Relaxed structures from a DFT study of an adlayer of Cp on Ru(10-11)

They can include metastable forms and reference structures, such as a clean host or a free molecule. Learned potentials proposed many of the starting structures, and made any amorphous part.

A slab (C10H10Ru96), relaxed in rev-vdW-DF2 with the first 48 atoms held:
116
Lattice="12.7002 0 0 -2.2867 12.4927 0 0 0 25" pbc="T T F"
Ru -0.196 1.928 6
Ru 6.154 1.928 6
Ru 1.54 4.01 6
Ru 7.89 4.01 6
Ru 3.275 6.092 6
Ru 9.625 6.092 6
Ru -1.339 8.174 6
Ru 5.011 8.174 6
Ru 0.396 10.256 6
Ru 6.746 10.256 6
Ru 2.132 12.338 6
Ru 8.482 12.338 6
Ru 2.401 1.528 6.343
Ru 8.751 1.528 6.343
Ru 4.136 3.61 6.343
Ru 10.486 3.61 6.343
Ru -0.478 5.692 6.343
Ru 5.872 5.692 6.343
Ru 1.257 7.774 6.343
Ru 7.607 7.774 6.343
Ru 2.993 9.856 6.343
Ru 9.343 9.856 6.343
Ru -1.622 11.938 6.343
Ru 4.728 11.938 6.343
Ru 4.419 1.61 8.058
Ru 10.769 1.61 8.058
Ru -0.196 3.692 8.058
Ru 6.154 3.692 8.058
Ru 1.54 5.774 8.058
Ru 7.89 5.774 8.058
Ru 3.275 7.856 8.058
Ru 9.625 7.856 8.058
Ru -1.339 9.939 8.058
Ru 5.011 9.939 8.058
Ru 0.396 12.021 8.058
Ru 6.746 12.021 8.058
Ru 0.665 1.21 8.401
Ru 7.015 1.21 8.401
Ru 2.401 3.292 8.401
Ru 8.751 3.292 8.401
Ru 4.136 5.374 8.401
Ru 10.486 5.374 8.401
Ru -0.478 7.456 8.401
Ru 5.872 7.456 8.401
Ru 1.257 9.539 8.401
Ru 7.607 9.539 8.401
Ru 2.993 11.621 8.401
Ru 9.343 11.621 8.401
Ru 2.672 1.3 10.125
Ru 4.403 3.386 10.142
Ru 6.148 5.464 10.139
Ru 7.881 7.544 10.139
Ru 9.612 9.635 10.142
Ru -1.349 11.711 10.128
Ru 9.025 1.301 10.156
Ru 10.768 3.375 10.178
Ru -0.206 5.463 10.156
Ru 1.53 7.555 10.154
Ru 3.263 9.631 10.17
Ru 4.993 11.71 10.154
Ru 5.258 0.89 10.488
Ru 11.616 0.898 10.472
Ru 0.657 2.987 10.471
Ru 7.009 2.985 10.485
Ru 2.393 5.07 10.49
Ru 8.749 5.058 10.473
Ru 10.475 7.142 10.485
Ru 4.132 7.152 10.483
Ru -0.479 9.242 10.488
Ru 5.858 9.223 10.484
Ru 1.243 11.315 10.482
Ru 7.593 11.309 10.49
Ru 0.943 0.978 12.131
Ru 7.306 0.959 12.128
Ru 2.701 3.03 12.141
Ru -0.179 7.216 12.128
Ru 6.181 7.199 12.144
Ru 9.655 11.372 12.141
Ru 9.046 3.006 12.176
Ru 4.442 5.117 12.152
Ru 10.821 5.136 12.176
Ru 1.571 9.277 12.197
Ru 7.916 9.284 12.152
Ru 3.303 11.363 12.194
Ru 9.88 0.509 12.422
Ru 5.261 2.672 12.412
Ru 0.727 4.764 12.422
Ru 2.402 6.778 12.415
Ru 4.179 8.869 12.445
Ru 10.467 8.919 12.412
Ru 5.914 10.991 12.415
Ru 3.52 0.618 12.485
Ru 11.672 2.622 12.526
Ru 6.978 4.743 12.453
Ru 8.74 6.857 12.453
Ru -0.525 10.996 12.486
C 8.63 4.187 14.075
C 9.584 5.332 14.075
C 0.745 10.172 14.238
C 2.243 12.024 14.24
C 9.407 2.966 14.305
C 10.925 4.788 14.305
C 2.117 9.643 14.269
C 3.048 10.794 14.27
C 0.804 11.656 14.287
C 10.842 3.314 14.419
H 7.628 4.291 14.554
H 9.301 6.299 14.553
H -0.048 9.623 14.748
H 4.901 0.421 14.754
H 8.984 2.096 14.813
H 11.705 5.361 14.813
H 2.341 8.741 14.845
H 3.977 10.763 14.848
H 0.137 12.196 14.963
H 11.474 2.788 15.147

A slab (C15H15Ru96), relaxed in rev-vdW-DF2 with the first 48 atoms held:
126
Lattice="12.7002 0 0 -2.2867 12.4927 0 0 0 25" pbc="T T F"
Ru -0.196 1.928 6
Ru 6.154 1.928 6
Ru 1.54 4.01 6
Ru 7.89 4.01 6
Ru 3.275 6.092 6
Ru 9.625 6.092 6
Ru -1.339 8.174 6
Ru 5.011 8.174 6
Ru 0.396 10.256 6
Ru 6.746 10.256 6
Ru 2.132 12.338 6
Ru 8.482 12.338 6
Ru 2.401 1.528 6.343
Ru 8.751 1.528 6.343
Ru 4.136 3.61 6.343
Ru 10.486 3.61 6.343
Ru -0.478 5.692 6.343
Ru 5.872 5.692 6.343
Ru 1.257 7.774 6.343
Ru 7.607 7.774 6.343
Ru 2.993 9.856 6.343
Ru 9.343 9.856 6.343
Ru -1.622 11.938 6.343
Ru 4.728 11.938 6.343
Ru 4.419 1.61 8.058
Ru 10.769 1.61 8.058
Ru -0.196 3.692 8.058
Ru 6.154 3.692 8.058
Ru 1.54 5.774 8.058
Ru 7.89 5.774 8.058
Ru 3.275 7.856 8.058
Ru 9.625 7.856 8.058
Ru -1.339 9.939 8.058
Ru 5.011 9.939 8.058
Ru 0.396 12.021 8.058
Ru 6.746 12.021 8.058
Ru 0.665 1.21 8.401
Ru 7.015 1.21 8.401
Ru 2.401 3.292 8.401
Ru 8.751 3.292 8.401
Ru 4.136 5.374 8.401
Ru 10.486 5.374 8.401
Ru -0.478 7.456 8.401
Ru 5.872 7.456 8.401
Ru 1.257 9.539 8.401
Ru 7.607 9.539 8.401
Ru 2.993 11.621 8.401
Ru 9.343 11.621 8.401
Ru 2.668 1.303 10.113
Ru 9.016 1.304 10.123
Ru 4.407 3.387 10.121
Ru 10.767 3.386 10.124
Ru -0.208 5.461 10.14
Ru 6.143 5.46 10.137
Ru 1.532 7.544 10.149
Ru 3.268 9.625 10.142
Ru 7.89 7.539 10.178
Ru 9.617 9.631 10.16
Ru -1.354 11.728 10.161
Ru 4.992 11.724 10.155
Ru 5.252 0.897 10.488
Ru 11.601 0.903 10.486
Ru 0.658 2.963 10.481
Ru 7.005 2.967 10.492
Ru 2.392 5.064 10.469
Ru 8.741 5.067 10.472
Ru 4.145 7.155 10.483
Ru 10.481 7.161 10.47
Ru -0.49 9.24 10.486
Ru 5.875 9.238 10.48
Ru 1.259 11.316 10.495
Ru 7.605 11.309 10.508
Ru 2.706 3.064 12.12
Ru 9.064 3.067 12.127
Ru 4.42 5.106 12.123
Ru 10.796 5.12 12.129
Ru -0.171 7.187 12.135
Ru 1.565 9.249 12.146
Ru 7.333 0.945 12.2
Ru 0.993 0.962 12.18
Ru 6.168 7.154 12.179
Ru 7.955 9.267 12.194
Ru 3.304 11.362 12.184
Ru 9.677 11.38 12.199
Ru 7.007 4.691 12.407
Ru 0.674 4.759 12.42
Ru 2.381 6.8 12.424
Ru 4.105 8.856 12.441
Ru 10.558 8.882 12.418
Ru -0.442 10.947 12.422
Ru 5.894 10.964 12.431
Ru 3.565 0.598 12.482
Ru 9.909 0.61 12.475
Ru 5.269 2.699 12.485
Ru 11.628 2.715 12.491
Ru 8.797 6.765 12.519
C 5.766 8.283 14.085
C 6.734 9.415 14.097
C 8.86 12.303 14.246
C 6.981 0.396 14.273
C 0.739 0.466 14.265
C 11.187 1.294 14.306
C 4.785 1.352 14.344
C -0.083 1.682 14.258
C 6.234 1.661 14.278
C 6.522 7.051 14.311
C 8.068 8.85 14.317
C 3.713 11.779 14.279
C 10.241 11.793 14.264
C 2.369 12.374 14.309
C 7.961 7.376 14.427
H 4.755 8.391 14.544
H 6.459 10.367 14.598
H 1.667 0.443 14.846
H 6.655 2.53 14.787
H 0.282 2.578 14.765
H 6.081 6.182 14.805
H 8.853 9.395 14.845
H 8.089 11.75 14.786
H 1.571 11.849 14.838
H 7.909 0.322 14.851
H 3.903 10.87 14.857
H 10.488 10.903 14.852
H 10.508 1.83 14.973
H 4.122 1.954 14.968
H 8.587 6.838 15.152

A slab (C15H15Ru96), relaxed in rev-vdW-DF2 with the first 48 atoms held:
126
Lattice="12.7002 0 0 -2.2867 12.4927 0 0 0 25" pbc="T T F"
Ru -0.196 1.928 6
Ru 6.154 1.928 6
Ru 1.54 4.01 6
Ru 7.89 4.01 6
Ru 3.275 6.092 6
Ru 9.625 6.092 6
Ru -1.339 8.174 6
Ru 5.011 8.174 6
Ru 0.396 10.256 6
Ru 6.746 10.256 6
Ru 2.132 12.338 6
Ru 8.482 12.338 6
Ru 2.401 1.528 6.343
Ru 8.751 1.528 6.343
Ru 4.136 3.61 6.343
Ru 10.486 3.61 6.343
Ru -0.478 5.692 6.343
Ru 5.872 5.692 6.343
Ru 1.257 7.774 6.343
Ru 7.607 7.774 6.343
Ru 2.993 9.856 6.343
Ru 9.343 9.856 6.343
Ru -1.622 11.938 6.343
Ru 4.728 11.938 6.343
Ru 4.419 1.61 8.058
Ru 10.769 1.61 8.058
Ru -0.196 3.692 8.058
Ru 6.154 3.692 8.058
Ru 1.54 5.774 8.058
Ru 7.89 5.774 8.058
Ru 3.275 7.856 8.058
Ru 9.625 7.856 8.058
Ru -1.339 9.939 8.058
Ru 5.011 9.939 8.058
Ru 0.396 12.021 8.058
Ru 6.746 12.021 8.058
Ru 0.665 1.21 8.401
Ru 7.015 1.21 8.401
Ru 2.401 3.292 8.401
Ru 8.751 3.292 8.401
Ru 4.136 5.374 8.401
Ru 10.486 5.374 8.401
Ru -0.478 7.456 8.401
Ru 5.872 7.456 8.401
Ru 1.257 9.539 8.401
Ru 7.607 9.539 8.401
Ru 2.993 11.621 8.401
Ru 9.343 11.621 8.401
Ru 2.673 1.299 10.15
Ru 9.019 1.3 10.114
Ru 4.413 3.381 10.148
Ru 10.755 3.385 10.116
Ru -0.213 5.463 10.142
Ru 6.147 5.457 10.149
Ru 3.269 9.628 10.133
Ru 9.61 9.639 10.146
Ru 5.002 11.723 10.129
Ru 1.534 7.544 10.175
Ru 7.882 7.543 10.177
Ru -1.355 11.724 10.162
Ru 5.265 0.893 10.475
Ru 11.614 0.906 10.49
Ru 0.655 2.973 10.492
Ru 7.015 2.979 10.475
Ru 2.379 5.067 10.472
Ru 8.741 5.068 10.471
Ru 4.128 7.151 10.478
Ru 10.482 7.166 10.483
Ru -0.493 9.233 10.492
Ru 5.862 9.226 10.486
Ru 1.247 11.296 10.483
Ru 7.618 11.312 10.509
Ru 7.332 0.958 12.137
Ru 2.726 3.053 12.134
Ru 9.036 3.055 12.125
Ru 4.417 5.106 12.124
Ru 10.762 5.107 12.122
Ru 3.311 11.392 12.133
Ru 0.98 0.971 12.196
Ru -0.185 7.155 12.187
Ru 6.161 7.153 12.176
Ru 1.612 9.289 12.193
Ru 7.941 9.282 12.196
Ru 9.671 11.393 12.197
Ru 3.594 0.599 12.419
Ru 5.28 2.655 12.423
Ru 0.652 4.694 12.41
Ru 6.991 4.668 12.424
Ru 4.167 8.938 12.434
Ru 10.525 8.899 12.431
Ru -0.423 10.989 12.438
Ru 5.851 11.008 12.434
Ru 9.859 0.614 12.495
Ru 11.606 2.709 12.486
Ru 2.43 6.775 12.511
Ru 8.777 6.772 12.515
C -0.554 8.312 14.103
C 5.754 8.306 14.092
C 0.404 9.452 14.107
C 6.697 9.457 14.096
C 0.666 0.49 14.282
C 11.144 1.385 14.332
C -0.118 1.73 14.287
C 0.216 7.088 14.322
C 6.535 7.088 14.308
C 1.742 8.903 14.324
C 8.042 8.919 14.314
C 10.13 11.847 14.274
C 8.767 12.4 14.279
C 1.653 7.428 14.432
C 7.968 7.442 14.42
H 4.756 8.398 14.571
H 11.144 8.411 14.574
H 0.141 10.416 14.591
H 6.391 10.41 14.579
H 0.277 2.613 14.792
H -0.212 6.214 14.819
H 6.116 6.21 14.806
H 2.519 9.48 14.829
H 8.811 9.487 14.841
H 7.978 11.874 14.822
H 1.597 0.44 14.854
H 10.352 10.954 14.867
H 10.459 1.954 14.963
H 2.282 6.892 15.156
H 8.598 6.914 15.151

A slab (C15H15Ru96), relaxed in rev-vdW-DF2 with the first 48 atoms held:
126
Lattice="12.7002 0 0 -2.2867 12.4927 0 0 0 25" pbc="T T F"
Ru -0.196 1.928 6
Ru 6.154 1.928 6
Ru 1.54 4.01 6
Ru 7.89 4.01 6
Ru 3.275 6.092 6
Ru 9.625 6.092 6
Ru -1.339 8.174 6
Ru 5.011 8.174 6
Ru 0.396 10.256 6
Ru 6.746 10.256 6
Ru 2.132 12.338 6
Ru 8.482 12.338 6
Ru 2.401 1.528 6.343
Ru 8.751 1.528 6.343
Ru 4.136 3.61 6.343
Ru 10.486 3.61 6.343
Ru -0.478 5.692 6.343
Ru 5.872 5.692 6.343
Ru 1.257 7.774 6.343
Ru 7.607 7.774 6.343
Ru 2.993 9.856 6.343
Ru 9.343 9.856 6.343
Ru -1.622 11.938 6.343
Ru 4.728 11.938 6.343
Ru 4.419 1.61 8.058
Ru 10.769 1.61 8.058
Ru -0.196 3.692 8.058
Ru 6.154 3.692 8.058
Ru 1.54 5.774 8.058
Ru 7.89 5.774 8.058
Ru 3.275 7.856 8.058
Ru 9.625 7.856 8.058
Ru -1.339 9.939 8.058
Ru 5.011 9.939 8.058
Ru 0.396 12.021 8.058
Ru 6.746 12.021 8.058
Ru 0.665 1.21 8.401
Ru 7.015 1.21 8.401
Ru 2.401 3.292 8.401
Ru 8.751 3.292 8.401
Ru 4.136 5.374 8.401
Ru 10.486 5.374 8.401
Ru -0.478 7.456 8.401
Ru 5.872 7.456 8.401
Ru 1.257 9.539 8.401
Ru 7.607 9.539 8.401
Ru 2.993 11.621 8.401
Ru 9.343 11.621 8.401
Ru 2.675 1.298 10.13
Ru -0.21 5.467 10.134
Ru 6.147 5.464 10.13
Ru 1.527 7.551 10.134
Ru 7.885 7.552 10.126
Ru 9.611 9.632 10.135
Ru -1.353 11.705 10.126
Ru 9.023 1.303 10.154
Ru 4.402 3.388 10.159
Ru 10.755 3.386 10.164
Ru 3.261 9.633 10.164
Ru 4.999 11.711 10.154
Ru 5.26 0.896 10.487
Ru 11.618 0.903 10.476
Ru 0.658 2.981 10.486
Ru 7.008 2.993 10.487
Ru 2.389 5.066 10.479
Ru 8.73 5.063 10.495
Ru 4.128 7.145 10.486
Ru 10.475 7.132 10.486
Ru -0.474 9.233 10.486
Ru 5.859 9.23 10.476
Ru 1.247 11.322 10.494
Ru 7.597 11.311 10.482
Ru 0.946 0.936 12.125
Ru 7.319 0.957 12.13
Ru -0.168 7.197 12.132
Ru 6.192 7.23 12.125
Ru 7.923 9.284 12.14
Ru 9.65 11.355 12.14
Ru 2.696 2.991 12.173
Ru 9.067 3.016 12.197
Ru 4.485 5.14 12.172
Ru 10.809 5.109 12.202
Ru 1.575 9.268 12.202
Ru 3.321 11.36 12.197
Ru 9.898 0.523 12.421
Ru 11.657 2.61 12.438
Ru 0.678 4.742 12.44
Ru 2.399 6.807 12.441
Ru 4.187 8.885 12.438
Ru 10.478 8.91 12.404
Ru 5.924 10.99 12.421
Ru 3.522 0.53 12.475
Ru 5.3 2.642 12.482
Ru 7.054 4.769 12.475
Ru 8.751 6.872 12.481
Ru -0.528 10.976 12.481
C 2.281 4.182 14.078
C 3.225 5.33 14.077
C 9.767 5.766 14.241
C 0.743 10.174 14.24
C 3.066 2.962 14.296
C 9.616 3.385 14.277
C 8.251 3.93 14.257
C 10.557 4.527 14.272
C 4.574 4.799 14.294
C 8.324 5.411 14.3
C 2.103 9.618 14.271
C 3.059 10.748 14.276
C 0.835 11.658 14.3
C 2.28 11.994 14.256
C 4.503 3.32 14.398
H 1.286 4.275 14.569
H 2.938 6.29 14.566
H 10.15 6.654 14.749
H -0.062 9.639 14.749
H 4.964 0.381 14.765
H 2.647 2.102 14.822
H 7.456 3.382 14.766
H 11.486 4.487 14.848
H 5.335 5.38 14.819
H 2.309 8.711 14.847
H 9.832 2.481 14.854
H 3.987 10.697 14.853
H 7.673 5.966 14.982
H 0.174 12.199 14.982
H 5.132 2.804 15.142

A slab (C15H15Ru96), relaxed in rev-vdW-DF2 with the first 48 atoms held:
126
Lattice="12.7002 0 0 -2.2867 12.4927 0 0 0 25" pbc="T T F"
Ru -0.196 1.928 6
Ru 6.154 1.928 6
Ru 1.54 4.01 6
Ru 7.89 4.01 6
Ru 3.275 6.092 6
Ru 9.625 6.092 6
Ru -1.339 8.174 6
Ru 5.011 8.174 6
Ru 0.396 10.256 6
Ru 6.746 10.256 6
Ru 2.132 12.338 6
Ru 8.482 12.338 6
Ru 2.401 1.528 6.343
Ru 8.751 1.528 6.343
Ru 4.136 3.61 6.343
Ru 10.486 3.61 6.343
Ru -0.478 5.692 6.343
Ru 5.872 5.692 6.343
Ru 1.257 7.774 6.343
Ru 7.607 7.774 6.343
Ru 2.993 9.856 6.343
Ru 9.343 9.856 6.343
Ru -1.622 11.938 6.343
Ru 4.728 11.938 6.343
Ru 4.419 1.61 8.058
Ru 10.769 1.61 8.058
Ru -0.196 3.692 8.058
Ru 6.154 3.692 8.058
Ru 1.54 5.774 8.058
Ru 7.89 5.774 8.058
Ru 3.275 7.856 8.058
Ru 9.625 7.856 8.058
Ru -1.339 9.939 8.058
Ru 5.011 9.939 8.058
Ru 0.396 12.021 8.058
Ru 6.746 12.021 8.058
Ru 0.665 1.21 8.401
Ru 7.015 1.21 8.401
Ru 2.401 3.292 8.401
Ru 8.751 3.292 8.401
Ru 4.136 5.374 8.401
Ru 10.486 5.374 8.401
Ru -0.478 7.456 8.401
Ru 5.872 7.456 8.401
Ru 1.257 9.539 8.401
Ru 7.607 9.539 8.401
Ru 2.993 11.621 8.401
Ru 9.343 11.621 8.401
Ru 2.68 1.301 10.126
Ru 9.024 1.307 10.124
Ru 4.406 3.385 10.133
Ru 6.145 5.458 10.126
Ru 7.882 7.547 10.129
Ru -1.349 11.709 10.129
Ru 4.994 11.709 10.124
Ru 10.75 3.384 10.158
Ru -0.204 5.46 10.155
Ru 1.535 7.546 10.155
Ru 3.262 9.637 10.158
Ru 9.601 9.641 10.155
Ru 5.267 0.882 10.484
Ru 11.619 0.887 10.492
Ru 0.653 2.978 10.473
Ru 7.023 2.989 10.484
Ru 2.393 5.063 10.483
Ru 8.742 5.077 10.485
Ru 10.475 7.143 10.49
Ru 4.13 7.15 10.473
Ru -0.485 9.231 10.49
Ru 5.876 9.233 10.492
Ru 1.235 11.308 10.485
Ru 7.581 11.325 10.491
Ru 0.989 0.97 12.127
Ru 7.314 0.961 12.12
Ru 2.72 3.029 12.136
Ru 4.453 5.107 12.136
Ru -0.151 7.184 12.131
Ru 6.166 7.181 12.127
Ru 9.07 3.022 12.191
Ru 10.816 5.103 12.194
Ru 1.583 9.263 12.194
Ru 7.93 9.262 12.196
Ru 3.316 11.355 12.191
Ru 9.673 11.354 12.196
Ru 11.682 2.632 12.428
Ru 5.275 2.661 12.406
Ru 0.723 4.735 12.42
Ru 2.415 6.765 12.42
Ru 4.17 8.856 12.428
Ru 10.517 8.877 12.41
Ru 3.543 0.617 12.488
Ru 9.892 0.557 12.473
Ru 6.974 4.732 12.489
Ru 8.75 6.799 12.475
Ru -0.457 10.99 12.475
Ru 5.889 10.99 12.473
C 8.233 3.966 14.24
C 9.817 5.744 14.246
C 0.773 10.13 14.246
C 2.235 12.009 14.24
C 9.58 3.372 14.264
C 10.565 4.477 14.266
C 8.364 5.447 14.297
C 2.154 9.624 14.266
C 8.439 9.647 14.271
C 7.075 10.197 14.265
C 3.063 10.792 14.264
C 9.386 10.785 14.271
C 0.803 11.613 14.297
C 7.157 11.677 14.317
C 8.598 12.027 14.265
H 4.88 0.409 14.76
H 11.28 0.411 14.782
H 9.762 2.465 14.849
H 7.42 3.453 14.759
H 11.492 4.404 14.842
H 10.24 6.614 14.753
H 2.393 8.725 14.842
H -0.006 9.557 14.753
H 6.284 9.648 14.781
H 3.988 10.777 14.849
H 8.654 8.744 14.852
H 10.313 10.737 14.852
H 7.72 6.009 14.976
H 0.133 12.146 14.976
H 6.488 12.234 14.978

A slab (C20H20Ru96), relaxed in rev-vdW-DF2 with the first 48 atoms held:
136
Lattice="12.7002 0 0 -2.2867 12.4927 0 0 0 25" pbc="T T F"
Ru -0.196 1.928 6
Ru 6.154 1.928 6
Ru 1.54 4.01 6
Ru 7.89 4.01 6
Ru 3.275 6.092 6
Ru 9.625 6.092 6
Ru -1.339 8.174 6
Ru 5.011 8.174 6
Ru 0.396 10.256 6
Ru 6.746 10.256 6
Ru 2.132 12.338 6
Ru 8.482 12.338 6
Ru 2.401 1.528 6.343
Ru 8.751 1.528 6.343
Ru 4.136 3.61 6.343
Ru 10.486 3.61 6.343
Ru -0.478 5.692 6.343
Ru 5.872 5.692 6.343
Ru 1.257 7.774 6.343
Ru 7.607 7.774 6.343
Ru 2.993 9.856 6.343
Ru 9.343 9.856 6.343
Ru -1.622 11.938 6.343
Ru 4.728 11.938 6.343
Ru 4.419 1.61 8.058
Ru 10.769 1.61 8.058
Ru -0.196 3.692 8.058
Ru 6.154 3.692 8.058
Ru 1.54 5.774 8.058
Ru 7.89 5.774 8.058
Ru 3.275 7.856 8.058
Ru 9.625 7.856 8.058
Ru -1.339 9.939 8.058
Ru 5.011 9.939 8.058
Ru 0.396 12.021 8.058
Ru 6.746 12.021 8.058
Ru 0.665 1.21 8.401
Ru 7.015 1.21 8.401
Ru 2.401 3.292 8.401
Ru 8.751 3.292 8.401
Ru 4.136 5.374 8.401
Ru 10.486 5.374 8.401
Ru -0.478 7.456 8.401
Ru 5.872 7.456 8.401
Ru 1.257 9.539 8.401
Ru 7.607 9.539 8.401
Ru 2.993 11.621 8.401
Ru 9.343 11.621 8.401
Ru 2.666 1.305 10.11
Ru 9.016 1.305 10.11
Ru 4.411 3.386 10.117
Ru 10.761 3.386 10.117
Ru -0.209 5.46 10.136
Ru 6.142 5.46 10.136
Ru 3.264 9.632 10.141
Ru 9.614 9.632 10.141
Ru 1.536 7.542 10.174
Ru 7.886 7.542 10.174
Ru -1.355 11.732 10.153
Ru 4.995 11.732 10.153
Ru 5.251 0.899 10.488
Ru 11.601 0.899 10.488
Ru 0.658 2.965 10.486
Ru 7.008 2.965 10.486
Ru 2.388 5.066 10.468
Ru 8.739 5.066 10.468
Ru 4.137 7.163 10.477
Ru 10.487 7.163 10.477
Ru -0.487 9.238 10.491
Ru 5.864 9.238 10.491
Ru 1.265 11.308 10.508
Ru 7.615 11.308 10.508
Ru 2.712 3.063 12.117
Ru 9.062 3.063 12.117
Ru 4.422 5.103 12.116
Ru 10.772 5.103 12.116
Ru 0.99 0.956 12.183
Ru 7.34 0.956 12.183
Ru -0.181 7.146 12.18
Ru 6.169 7.146 12.18
Ru 1.61 9.265 12.205
Ru 7.96 9.265 12.205
Ru 3.325 11.387 12.184
Ru 9.675 11.387 12.184
Ru 0.658 4.69 12.408
Ru 7.008 4.69 12.408
Ru 4.178 8.894 12.427
Ru 10.529 8.894 12.427
Ru -0.441 10.967 12.424
Ru 5.909 10.967 12.424
Ru 3.568 0.611 12.489
Ru 9.918 0.611 12.489
Ru 5.274 2.705 12.492
Ru 11.624 2.705 12.492
Ru 2.436 6.761 12.512
Ru 8.786 6.761 12.512
C -0.566 8.272 14.1
C 5.784 8.273 14.1
C 0.391 9.412 14.11
C 6.741 9.412 14.11
C 0.65 0.477 14.266
C 7 0.477 14.266
C -0.117 1.73 14.294
C 6.234 1.73 14.294
C 0.201 7.046 14.315
C 6.551 7.046 14.315
C 1.729 8.86 14.325
C 8.079 8.86 14.325
C 3.745 11.847 14.268
C 10.096 11.847 14.268
C 2.391 12.425 14.309
C 8.741 12.424 14.309
C 4.794 1.403 14.361
C 11.144 1.403 14.361
C 1.639 7.383 14.431
C 7.988 7.383 14.431
H 4.78 8.37 14.567
H 11.131 8.37 14.568
H 0.11 10.365 14.604
H 6.46 10.365 14.604
H 1.578 0.408 14.844
H 7.928 0.407 14.844
H 0.299 2.604 14.8
H 6.65 2.604 14.8
H -0.23 6.17 14.806
H 6.12 6.171 14.806
H 2.503 9.42 14.854
H 8.853 9.42 14.854
H 3.963 10.952 14.862
H 10.314 10.953 14.861
H 1.61 11.903 14.869
H 7.961 11.903 14.869
H 4.116 1.996 14.977
H 10.466 1.996 14.977
H 2.262 6.849 15.162
H 8.612 6.849 15.162

A slab (C20H20Ru96), relaxed in rev-vdW-DF2 with the first 48 atoms held:
136
Lattice="12.7002 0 0 -2.2867 12.4927 0 0 0 25" pbc="T T F"
Ru -0.196 1.928 6
Ru 6.154 1.928 6
Ru 1.54 4.01 6
Ru 7.89 4.01 6
Ru 3.275 6.092 6
Ru 9.625 6.092 6
Ru -1.339 8.174 6
Ru 5.011 8.174 6
Ru 0.396 10.256 6
Ru 6.746 10.256 6
Ru 2.132 12.338 6
Ru 8.482 12.338 6
Ru 2.401 1.528 6.343
Ru 8.751 1.528 6.343
Ru 4.136 3.61 6.343
Ru 10.486 3.61 6.343
Ru -0.478 5.692 6.343
Ru 5.872 5.692 6.343
Ru 1.257 7.774 6.343
Ru 7.607 7.774 6.343
Ru 2.993 9.856 6.343
Ru 9.343 9.856 6.343
Ru -1.622 11.938 6.343
Ru 4.728 11.938 6.343
Ru 4.419 1.61 8.058
Ru 10.769 1.61 8.058
Ru -0.196 3.692 8.058
Ru 6.154 3.692 8.058
Ru 1.54 5.774 8.058
Ru 7.89 5.774 8.058
Ru 3.275 7.856 8.058
Ru 9.625 7.856 8.058
Ru -1.339 9.939 8.058
Ru 5.011 9.939 8.058
Ru 0.396 12.021 8.058
Ru 6.746 12.021 8.058
Ru 0.665 1.21 8.401
Ru 7.015 1.21 8.401
Ru 2.401 3.292 8.401
Ru 8.751 3.292 8.401
Ru 4.136 5.374 8.401
Ru 10.486 5.374 8.401
Ru -0.478 7.456 8.401
Ru 5.872 7.456 8.401
Ru 1.257 9.539 8.401
Ru 7.607 9.539 8.401
Ru 2.993 11.621 8.401
Ru 9.343 11.621 8.401
Ru 2.678 1.303 10.126
Ru 9.028 1.303 10.126
Ru 4.396 3.392 10.15
Ru 10.746 3.392 10.15
Ru -0.209 5.461 10.121
Ru 6.141 5.461 10.121
Ru 1.534 7.549 10.126
Ru 7.885 7.55 10.126
Ru 3.253 9.639 10.15
Ru 9.603 9.639 10.15
Ru -1.353 11.707 10.121
Ru 4.997 11.707 10.121
Ru 5.267 0.887 10.486
Ru 11.617 0.887 10.486
Ru 0.667 2.987 10.487
Ru 7.017 2.987 10.487
Ru 2.378 5.075 10.49
Ru 8.729 5.075 10.491
Ru 4.124 7.134 10.486
Ru 10.474 7.134 10.486
Ru -0.476 9.234 10.487
Ru 5.874 9.234 10.487
Ru 1.235 11.321 10.491
Ru 7.585 11.321 10.49
Ru 0.98 0.945 12.118
Ru 7.33 0.945 12.118
Ru -0.163 7.192 12.118
Ru 6.187 7.192 12.118
Ru 2.723 3.018 12.187
Ru 9.073 3.018 12.187
Ru 4.469 5.098 12.196
Ru 10.819 5.098 12.195
Ru 1.579 9.264 12.187
Ru 7.929 9.264 12.187
Ru 3.326 11.344 12.196
Ru 9.676 11.344 12.196
Ru 5.318 2.624 12.41
Ru 11.668 2.623 12.41
Ru 4.175 8.87 12.41
Ru 10.525 8.87 12.41
Ru 3.556 0.559 12.476
Ru 9.906 0.559 12.476
Ru 0.685 4.741 12.478
Ru 7.036 4.741 12.478
Ru 2.412 6.805 12.476
Ru 8.762 6.805 12.476
Ru -0.458 10.987 12.478
Ru 5.892 10.987 12.478
C 3.2 3.384 14.268
C 9.552 3.385 14.268
C 1.854 3.977 14.265
C 8.204 3.977 14.265
C 4.182 4.492 14.265
C 10.532 4.494 14.265
C 1.982 5.455 14.316
C 8.331 5.455 14.316
C 3.433 5.758 14.257
C 9.782 5.76 14.257
C 2.056 9.631 14.268
C 8.407 9.63 14.268
C 0.709 10.225 14.266
C 7.06 10.224 14.265
C 3.038 10.739 14.265
C 9.389 10.738 14.265
C 0.837 11.702 14.316
C 7.188 11.701 14.316
C 2.289 12.006 14.257
C 8.64 12.005 14.257
H 4.999 0.38 14.769
H 11.35 0.38 14.768
H 1.051 3.453 14.79
H 7.402 3.453 14.79
H 5.106 4.417 14.848
H 11.456 4.42 14.848
H 3.857 6.626 14.768
H 10.205 6.628 14.769
H -0.094 9.701 14.791
H 6.257 9.7 14.79
H 3.962 10.664 14.848
H 10.313 10.664 14.848
H 3.389 2.477 14.852
H 9.741 2.479 14.853
H 2.245 8.725 14.853
H 8.596 8.724 14.853
H 1.333 6.03 14.982
H 7.681 6.03 14.981
H 0.189 12.278 14.981
H 6.54 12.277 14.982
